Relaxed structures: CoAl(110) on LaScO3(100) (orthorhombic perovskite structure)

The metal film is strained to fit the substrate, and the learned potential PET-MAD placed it. DFT then relaxed the substrate's upper half and the film's two nearest planes, with the rest of the film rigid.

The substrate's slab alone (8 La, 24 O and 8 Sc atoms), relaxed in r2SCAN+rVV10:
40
Lattice="0 5.6646 0 -8.0714 0 0 0 0 29.5583" pbc="T T F"
O -7.952 0.891 5.5
O -4.155 0.891 5.501
O -6.054 3.338 6.114
La -2.018 0.109 6.211
Sc -7.97 2.668 6.434
Sc -4.138 2.668 6.433
O -2.018 2.457 6.499
La -6.055 5.635 6.536
O -3.653 4.466 7.526
O -0.382 4.466 7.526
O -7.659 1.718 8.153
O -4.447 1.719 8.154
La -2.019 2.933 8.971
O -6.054 5.099 9.076
Sc -8.049 5.636 9.234
Sc -4.059 5.636 9.233
O -2.018 0.529 9.326
La -6.054 2.774 9.602
O -3.618 3.99 10.446
O -0.418 3.99 10.446
O -7.654 1.158 10.974
O -4.453 1.158 10.974
La -2.019 5.606 11.819
O -6.054 3.361 12.096
Sc -4.013 2.803 12.186
Sc -0.024 2.803 12.186
O -2.019 2.267 12.344
La -6.053 0.102 12.449
O -0.414 4.549 13.267
O -3.626 4.551 13.266
O -7.69 1.632 13.892
O -4.419 1.633 13.892
La -2.018 2.802 14.883
O -6.054 5.29 14.921
Sc -3.935 5.5 14.986
Sc -0.102 5.5 14.986
La -6.054 2.941 15.206
O -2.018 0.505 15.306
O -3.917 3.723 15.918
O -0.119 3.723 15.918

The strained film alone (16 Al and 16 Co atoms), relaxed in r2SCAN+rVV10:
32
Lattice="0 5.6646 0 -8.0714 0 0 0 0 29.5583" pbc="T T F"
Al -7.906 0.606 18.146
Al -3.871 0.606 18.146
Al -7.906 3.438 18.146
Al -3.871 3.438 18.146
Co -5.889 2.019 18.299
Co -1.853 2.019 18.299
Co -5.889 4.852 18.299
Co -1.853 4.852 18.299
Al -5.889 0.605 20.195
Al -1.853 0.605 20.195
Co -7.906 2.02 20.231
Co -3.87 2.02 20.231
Al -5.889 3.437 20.195
Al -1.853 3.437 20.195
Co -7.906 4.852 20.231
Co -3.87 4.852 20.231
Al -7.906 0.604 22.185
Al -3.87 0.604 22.185
Co -5.888 2.02 22.185
Co -1.852 2.02 22.185
Al -7.906 3.436 22.185
Al -3.87 3.436 22.185
Co -5.888 4.853 22.185
Co -1.852 4.853 22.185
Al -5.888 0.604 24.177
Al -1.852 0.604 24.177
Co -7.906 2.02 24.177
Co -3.87 2.02 24.177
Al -5.888 3.436 24.177
Al -1.852 3.436 24.177
Co -7.906 4.853 24.177
Co -3.87 4.853 24.177
